Relaxed structures: Fm-3m BaS(100) on R-3 Y6WO12(01-12)

6 cells of BaS(100) on 2 of Y6WO12(01-12), with [001] along [01-1-1]; the film is strained by +1.6% and +0.5% in the plane and −0.1% along its normal. The learned potential PET-MAD placed the film on the substrate, for up to three pairs of terminations. DFT then relaxed up to 6 Å on each side of the interface, with the rest of the substrate held and the rest of the film rigid, and the same atoms of each slab alone.

The interface (36 Ba, 120 O, 36 S, 10 W and 60 Y atoms), relaxed in r2SCAN+rVV10:
262
Lattice="6.4185 0 0 0 19.4736 0 0 0 51.2" pbc="T T F"
Y 4.757 5.492 6.513
Y 4.757 15.229 6.513
O 5.141 3.493 6.763
O 5.141 13.229 6.763
O 2.298 8.449 7.157
O 2.298 18.186 7.157
O 2.605 1.571 7.449
O 6.058 6.76 7.381
O 2.605 11.308 7.449
O 6.058 16.496 7.381
Y 0.389 2.398 7.716
Y 0.389 12.135 7.716
O 3.641 5.606 8.252
Y 1.548 6.46 8.322
O 3.641 15.343 8.252
Y 1.548 16.197 8.322
W 2.592 9.689 8.437
W 2.592 19.426 8.437
O 1.448 4.049 8.526
O 1.448 13.786 8.526
O 4.447 9.332 8.589
O 4.447 19.069 8.589
Y 3.52 3.224 8.823
Y 3.52 12.96 8.823
O 0.802 0.462 8.9
O 0.802 10.199 8.9
O 5.582 2.84 9.447
O 5.582 12.577 9.447
Y 4.769 7.244 9.472
Y 4.769 16.981 9.472
O 2.404 8.078 9.69
O 2.404 17.815 9.69
O 3.182 1.252 10.043
O 3.182 10.988 10.043
O 0.284 6.129 10.069
O 0.284 15.866 10.069
Y 5.463 0.798 10.407
Y 5.463 10.535 10.407
Y 0.582 4.056 10.752
Y 0.582 13.792 10.752
O 2.951 3.86 11.042
O 5.742 8.454 11.016
O 2.951 13.596 11.042
O 5.742 18.191 11.016
O 3.769 6.449 11.508
O 3.769 16.186 11.508
Y 1.265 7.478 11.592
Y 1.265 17.215 11.592
O 0.52 2.073 11.677
O 0.52 11.81 11.677
Y 2.526 1.447 12.28
Y 2.526 11.184 12.28
O 5.376 4.354 12.418
O 5.376 14.091 12.418
O 4.63 0.777 12.492
O 4.63 10.514 12.492
W 3.518 4.868 12.587
W 3.518 14.605 12.587
O 2.406 8.96 12.682
O 2.406 18.696 12.682
O 1.66 5.382 12.757
O 1.66 15.119 12.757
Y 4.51 8.29 12.894
Y 4.51 18.027 12.894
O 0.095 7.718 13.531
O 0.095 17.454 13.531
Y 5.769 2.277 13.588
Y 5.769 12.014 13.588
O 3.3 3.273 13.661
O 3.3 13.01 13.661
O 4.08 5.95 14.09
O 4.08 15.687 14.09
O 1.274 1.242 14.18
O 1.274 10.979 14.18
Y 0.039 5.698 14.447
Y 0.039 15.435 14.447
Y 1.545 8.907 14.797
Y 1.545 18.644 14.797
O 0.31 3.626 15.064
O 0.31 13.363 15.064
O 3.923 8.655 15.154
O 3.923 18.392 15.154
O 4.702 1.595 15.583
O 4.702 11.332 15.583
Y 2.234 2.591 15.656
O 1.489 6.888 15.713
Y 2.234 12.328 15.656
O 1.489 16.625 15.713
Y 3.493 6.315 16.35
Y 3.493 16.052 16.35
O 6.343 9.223 16.487
O 6.343 18.96 16.487
O 5.596 5.646 16.562
O 5.596 15.382 16.562
W 4.485 0 16.657
W 4.485 9.737 16.657
O 2.627 0.514 16.826
O 3.373 4.091 16.752
O 2.627 10.251 16.826
O 3.373 13.828 16.752
Y 5.477 3.422 16.964
Y 5.477 13.158 16.964
O 1.062 2.849 17.6
O 1.062 12.586 17.6
Y 0.318 7.145 17.658
O 4.267 8.141 17.73
Y 0.318 16.882 17.658
O 4.267 17.878 17.73
O 5.047 1.081 18.16
O 2.241 6.111 18.25
O 5.047 10.818 18.16
O 2.241 15.847 18.25
Y 1.006 0.83 18.516
Y 1.006 10.567 18.516
Y 2.512 4.038 18.867
Y 2.512 13.775 18.867
O 1.277 8.495 19.133
O 1.277 18.232 19.133
O 4.889 3.787 19.223
O 4.889 13.524 19.223
O 5.669 6.464 19.653
Y 3.2 7.46 19.726
O 5.669 16.201 19.653
Y 3.2 17.197 19.726
O 2.456 2.019 19.783
O 2.456 11.756 19.783
Y 4.46 1.447 20.419
Y 4.46 11.184 20.419
O 0.145 0.777 20.632
O 0.891 4.354 20.557
O 0.145 10.514 20.632
O 0.891 14.091 20.557
W 5.452 4.868 20.726
W 5.452 14.605 20.726
O 4.34 8.96 20.821
O 4.34 18.696 20.821
O 3.594 5.382 20.896
O 3.594 15.119 20.896
Y 0.025 8.29 21.033
Y 0.025 18.027 21.033
O 2.036 7.679 21.646
Y 1.293 2.265 21.729
Y 1.275 12.013 21.698
O 2.034 17.441 21.667
O 5.226 3.288 21.813
O 5.193 13.043 21.81
O 6.031 5.927 22.243
O 6.03 15.681 22.23
O 3.233 1.262 22.332
O 3.193 11.021 22.287
Y 1.97 15.42 22.543
Y 2 5.723 22.607
Y 3.475 8.941 22.908
Y 3.501 18.655 22.951
O 2.265 3.638 23.218
O 5.76 8.535 23.232
O 2.192 13.335 23.249
O 5.846 18.328 23.343
O 0.076 11.413 23.642
O 0.221 1.634 23.701
Y 4.226 2.536 23.835
Y 4.087 12.24 23.882
O 3.395 16.588 23.855
O 3.385 6.949 23.961
O 1.668 9.271 24.344
Y 5.465 6.484 24.377
Y 5.453 16.196 24.506
O 1.882 18.974 24.614
O 1.098 5.727 24.721
O 4.452 10.145 24.743
O 1.105 15.365 24.717
W 6.325 9.819 24.752
W 0.023 0.007 24.907
O 4.572 0.427 24.894
Y 1.03 3.387 24.994
O 5.31 4.196 25
Y 0.904 13.079 25
O 5.22 13.857 24.984
O 3.002 2.801 25.731
Y 2.032 7.445 25.698
Y 2.228 16.82 25.723
O 6.201 8.152 25.825
O 2.792 12.589 25.911
O 0.021 17.9 25.937
O 0.26 10.856 26.216
O 0.39 1.258 26.252
O 4.248 16.123 26.39
Y 4.156 4.301 26.846
O 3.315 6.15 26.782
Y 4.056 13.967 26.824
Ba 2.951 0.604 26.997
Ba 5.391 9.061 28.197
S 1.928 15.23 28.191
S 2.194 8.942 28.47
Ba 1.787 11.973 28.565
S 5.827 5.482 28.738
Ba 5.528 16.404 28.679
S 5.094 12.485 28.769
S 2.911 2.986 28.952
Ba 6.205 2.357 29.136
S 5.019 19.181 29.073
Ba 2.358 6.032 29.221
S 5.475 9.08 31.752
Ba 2.234 15.643 31.846
Ba 2.263 9.161 31.945
S 2.146 12.327 31.867
Ba 5.363 12.398 31.896
S 5.441 15.629 31.883
Ba 5.562 5.854 32.017
Ba 2.516 2.471 32.072
S 5.717 2.646 32.097
S 2.209 18.803 32.108
Ba 5.462 18.83 32.072
S 2.367 5.886 32.179
S 2.288 2.615 35.178
Ba 5.497 2.615 35.178
Ba 2.288 5.861 35.178
S 5.497 5.861 35.178
S 2.288 9.107 35.178
Ba 5.497 9.107 35.178
Ba 2.288 12.352 35.178
S 5.497 12.352 35.178
S 2.288 15.598 35.178
Ba 5.497 15.598 35.178
Ba 2.288 18.843 35.178
S 5.497 18.843 35.178
Ba 2.288 2.615 38.368
S 5.497 2.615 38.368
S 2.288 5.861 38.368
Ba 5.497 5.861 38.368
Ba 2.288 9.107 38.368
S 5.497 9.107 38.368
S 2.288 12.352 38.368
Ba 5.497 12.352 38.368
Ba 2.288 15.598 38.368
S 5.497 15.598 38.368
S 2.288 18.843 38.368
Ba 5.497 18.843 38.368
S 2.289 2.617 41.573
Ba 5.501 2.618 41.566
Ba 2.292 5.863 41.566
S 5.498 5.862 41.573
S 2.289 9.108 41.573
Ba 5.501 9.109 41.566
Ba 2.292 12.354 41.566
S 5.498 12.354 41.573
S 2.289 15.599 41.573
Ba 5.501 15.6 41.566
Ba 2.292 18.846 41.566
S 5.498 18.845 41.573
Ba 2.29 2.612 44.687
S 5.5 2.613 44.688
S 2.291 5.859 44.688
Ba 5.499 5.857 44.687
Ba 2.29 9.103 44.687
S 5.5 9.104 44.688
S 2.291 12.35 44.688
Ba 5.499 12.349 44.687
Ba 2.29 15.594 44.687
S 5.5 15.595 44.688
S 2.291 18.841 44.688
Ba 5.499 18.84 44.687

The strained slab of Fm-3m BaS(100) alone (36 Ba and 36 S atoms), relaxed in r2SCAN+rVV10:
72
Lattice="6.4185 0 0 0 19.4736 0 0 0 30.24" pbc="T T F"
S 2.289 2.614 7.207
Ba 5.497 2.608 7.2
Ba 2.289 5.858 7.205
S 5.499 5.863 7.205
S 2.289 9.108 7.207
Ba 5.498 9.103 7.203
Ba 2.288 12.35 7.205
S 5.498 12.355 7.206
S 2.291 15.599 7.209
Ba 5.499 15.598 7.204
Ba 2.289 18.842 7.21
S 5.501 18.847 7.21
Ba 2.287 2.619 10.329
S 5.495 2.62 10.323
S 2.286 5.865 10.323
Ba 5.497 5.863 10.328
Ba 2.288 9.109 10.329
S 5.496 9.111 10.323
S 2.286 12.357 10.324
Ba 5.496 12.355 10.33
Ba 2.288 15.6 10.331
S 5.496 15.602 10.324
S 2.288 18.848 10.326
Ba 5.497 18.847 10.332
S 2.287 2.619 13.53
Ba 5.496 2.619 13.53
Ba 2.287 5.865 13.53
S 5.496 5.865 13.53
S 2.287 9.11 13.53
Ba 5.496 9.11 13.53
Ba 2.287 12.356 13.53
S 5.496 12.356 13.53
S 2.287 15.601 13.53
Ba 5.496 15.601 13.53
Ba 2.287 18.847 13.53
S 5.496 18.847 13.53
Ba 2.287 2.619 16.72
S 5.496 2.619 16.72
S 2.287 5.865 16.72
Ba 5.496 5.865 16.72
Ba 2.287 9.11 16.72
S 5.496 9.11 16.72
S 2.287 12.356 16.72
Ba 5.496 12.356 16.72
Ba 2.287 15.601 16.72
S 5.496 15.601 16.72
S 2.287 18.847 16.72
Ba 5.496 18.847 16.72
S 2.288 2.62 19.924
Ba 5.5 2.621 19.918
Ba 2.291 5.867 19.918
S 5.497 5.866 19.924
S 2.288 9.111 19.924
Ba 5.5 9.112 19.918
Ba 2.291 12.358 19.918
S 5.497 12.357 19.924
S 2.288 15.603 19.924
Ba 5.5 15.604 19.918
Ba 2.291 18.849 19.918
S 5.497 18.848 19.924
Ba 2.289 2.615 23.038
S 5.499 2.617 23.04
S 2.29 5.862 23.04
Ba 5.498 5.861 23.038
Ba 2.289 9.107 23.038
S 5.499 9.108 23.04
S 2.29 12.353 23.04
Ba 5.498 12.352 23.038
Ba 2.289 15.598 23.038
S 5.499 15.599 23.04
S 2.29 18.845 23.04
Ba 5.498 18.843 23.038

The interface (36 Ba, 120 O, 36 S, 10 W and 60 Y atoms), relaxed in r2SCAN+rVV10:
262
Lattice="6.4185 0 0 0 19.4736 0 0 0 51.84" pbc="T T F"
O 6.116 1.258 6.601
O 6.116 10.995 6.601
Y 6.283 9.087 7.421
Y 6.283 18.824 7.421
O 2.111 8.631 7.629
O 2.111 18.368 7.629
O 2.733 1.651 8.136
Y 0.535 2.374 8.111
O 6.152 7.045 8.084
O 2.733 11.388 8.136
Y 0.535 12.111 8.111
O 6.152 16.782 8.084
Y 1.646 6.368 8.824
Y 1.646 16.105 8.824
O 4.524 9.268 8.888
O 4.524 19.005 8.888
O 3.716 5.506 9.035
W 2.695 9.717 9.031
O 3.716 15.242 9.035
W 2.695 19.453 9.031
O 1.423 4.129 9.063
O 1.423 13.866 9.063
O 0.73 0.428 9.259
O 0.73 10.165 9.259
Y 3.487 3.418 9.484
Y 3.487 13.155 9.484
O 5.558 2.807 9.805
O 5.558 12.544 9.805
Y 4.873 7.079 9.914
Y 4.873 16.815 9.914
O 2.448 8.135 10.166
O 2.448 17.872 10.166
O 3.169 1.045 10.615
O 0.381 6.11 10.624
O 3.169 10.782 10.615
O 0.381 15.847 10.624
Y 5.491 0.79 10.913
Y 5.491 10.527 10.913
Y 0.536 4.03 11.213
Y 0.536 13.767 11.213
O 5.745 8.457 11.513
O 5.745 18.194 11.513
O 2.902 3.747 11.619
O 2.902 13.484 11.619
O 3.763 6.407 12.037
O 3.763 16.144 12.037
O 0.501 2.033 12.147
Y 1.268 7.479 12.114
O 0.501 11.77 12.147
Y 1.268 17.216 12.114
Y 2.526 1.447 12.807
Y 2.526 11.184 12.807
O 5.376 4.354 12.944
O 5.376 14.091 12.944
O 4.63 0.777 13.019
O 4.63 10.514 13.019
W 3.518 4.868 13.114
W 3.518 14.605 13.114
O 2.406 8.96 13.209
O 2.406 18.696 13.209
O 1.66 5.382 13.283
O 1.66 15.119 13.283
Y 4.51 8.29 13.421
Y 4.51 18.027 13.421
Y 5.769 2.277 14.115
O 0.095 7.718 14.057
Y 5.769 12.014 14.115
O 0.095 17.454 14.057
O 3.3 3.273 14.187
O 3.3 13.01 14.187
O 4.08 5.95 14.617
O 4.08 15.687 14.617
O 1.274 1.242 14.707
O 1.274 10.979 14.707
Y 0.039 5.698 14.973
Y 0.039 15.435 14.973
Y 1.545 8.907 15.324
Y 1.545 18.644 15.324
O 0.31 3.626 15.59
O 0.31 13.363 15.59
O 3.923 8.655 15.68
O 3.923 18.392 15.68
O 4.702 1.595 16.11
O 4.702 11.332 16.11
Y 2.234 2.591 16.183
O 1.489 6.888 16.24
Y 2.234 12.328 16.183
O 1.489 16.625 16.24
Y 3.493 6.315 16.876
Y 3.493 16.052 16.876
O 6.343 9.223 17.014
O 6.343 18.96 17.014
O 5.596 5.646 17.088
O 5.596 15.382 17.088
W 4.485 0 17.183
W 4.485 9.737 17.183
O 3.373 4.091 17.278
O 3.373 13.828 17.278
O 2.627 0.514 17.353
O 2.627 10.251 17.353
Y 5.477 3.422 17.49
Y 5.477 13.158 17.49
O 1.062 2.849 18.127
O 1.062 12.586 18.127
Y 0.318 7.145 18.184
Y 0.318 16.882 18.184
O 4.267 8.141 18.257
O 4.267 17.878 18.257
O 5.047 1.081 18.686
O 5.047 10.818 18.686
O 2.241 6.111 18.776
O 2.241 15.847 18.776
Y 1.006 0.83 19.043
Y 1.006 10.567 19.043
Y 2.512 4.038 19.393
Y 2.512 13.775 19.393
O 4.889 3.787 19.75
O 1.277 8.495 19.66
O 4.889 13.524 19.75
O 1.277 18.232 19.66
O 5.669 6.464 20.179
O 5.669 16.201 20.179
O 2.456 2.019 20.309
Y 3.2 7.46 20.252
O 2.456 11.756 20.309
Y 3.2 17.197 20.252
Y 4.46 1.447 20.946
Y 4.46 11.184 20.946
O 0.891 4.354 21.083
O 0.891 14.091 21.083
O 0.145 0.777 21.158
O 0.145 10.514 21.158
W 5.452 4.868 21.253
O 4.34 8.96 21.348
W 5.452 14.605 21.253
O 4.34 18.696 21.348
O 3.594 5.382 21.422
O 3.594 15.119 21.422
Y 0.025 8.29 21.56
Y 0.025 18.027 21.56
O 2.021 7.681 22.202
Y 1.243 12.02 22.24
O 2.051 17.448 22.196
Y 1.347 2.229 22.315
O 5.211 13.048 22.318
O 5.247 3.326 22.357
O 6.026 5.985 22.744
O 6.033 15.725 22.754
O 3.28 1.248 22.874
O 3.183 11.039 22.852
Y 1.969 5.625 23.055
Y 1.967 15.437 23.119
Y 3.412 8.958 23.413
Y 3.545 18.621 23.448
O 5.689 8.715 23.696
O 2.34 3.618 23.786
O 2.065 13.349 23.782
O 5.912 18.378 23.794
O 0.328 1.661 24.326
O 6.391 11.361 24.254
Y 4.271 2.617 24.426
O 3.391 6.885 24.447
O 3.361 16.561 24.43
Y 3.947 12.402 24.509
Y 5.416 6.221 24.893
Y 5.413 16.137 24.943
O 1.665 9.345 25.005
O 1.09 5.561 25.13
O 1.967 18.972 25.061
W 6.12 9.736 25.267
O 5.119 14.014 25.263
O 1.06 15.338 25.301
W 0.115 19.462 25.349
O 4.701 0.517 25.372
O 4.295 10.174 25.474
Y 0.724 13.173 25.545
O 5.307 4.173 25.651
Y 1.14 3.403 25.754
Y 1.905 7.348 25.995
O 6.139 8.016 26.128
O 3.075 2.527 26.279
Y 2.052 16.954 26.328
O 6.384 17.84 26.295
O 2.606 12.444 26.377
O 0.192 10.679 26.827
Y 3.192 0.458 26.911
O 0.727 0.912 26.874
Y 2.419 10.387 26.995
O 3.822 17.831 27.015
O 2.766 8.335 27.567
Ba 4.508 4.086 28.296
S 1.325 4.189 28.571
Ba 4.924 17.046 29.124
S 1.654 16.947 29.19
Ba 5.323 10.349 29.35
Ba 2.031 13.74 29.349
S 5.26 13.714 29.252
S 4.262 0.993 29.357
Ba 0.989 1.173 29.537
S 5.123 7.098 29.556
Ba 1.873 7.263 29.635
S 2.077 10.657 29.654
Ba 5.064 13.782 32.449
S 5.102 10.525 32.535
S 1.854 13.823 32.515
Ba 1.706 17.035 32.457
S 4.913 17.079 32.46
Ba 4.717 0.834 32.589
S 1.522 0.85 32.556
S 4.879 3.973 32.579
Ba 1.67 4.084 32.594
Ba 5 7.211 32.574
S 1.801 7.271 32.69
Ba 1.872 10.557 32.666
Ba 1.732 0.804 35.743
S 4.941 0.804 35.743
S 1.732 4.05 35.743
Ba 4.941 4.05 35.743
Ba 1.732 7.295 35.743
S 4.941 7.295 35.743
S 1.732 10.541 35.743
Ba 4.941 10.541 35.743
Ba 1.732 13.787 35.743
S 4.941 13.787 35.743
S 1.732 17.032 35.743
Ba 4.941 17.032 35.743
S 1.732 0.804 38.933
Ba 4.941 0.804 38.933
Ba 1.732 4.05 38.933
S 4.941 4.05 38.933
S 1.732 7.295 38.933
Ba 4.941 7.295 38.933
Ba 1.732 10.541 38.933
S 4.941 10.541 38.933
S 1.732 13.787 38.933
Ba 4.941 13.787 38.933
Ba 1.732 17.032 38.933
S 4.941 17.032 38.933
Ba 1.736 0.806 42.131
S 4.942 0.806 42.138
S 1.733 4.051 42.138
Ba 4.945 4.052 42.131
Ba 1.736 7.298 42.131
S 4.942 7.297 42.138
S 1.733 10.543 42.138
Ba 4.945 10.543 42.131
Ba 1.736 13.789 42.131
S 4.942 13.788 42.138
S 1.733 17.034 42.138
Ba 4.945 17.035 42.131
S 1.735 0.802 45.253
Ba 4.944 0.801 45.252
Ba 1.735 4.046 45.252
S 4.944 4.048 45.253
S 1.735 7.293 45.253
Ba 4.944 7.292 45.252
Ba 1.735 10.537 45.252
S 4.944 10.539 45.253
S 1.735 13.784 45.253
Ba 4.944 13.783 45.252
Ba 1.735 17.029 45.252
S 4.944 17.03 45.253
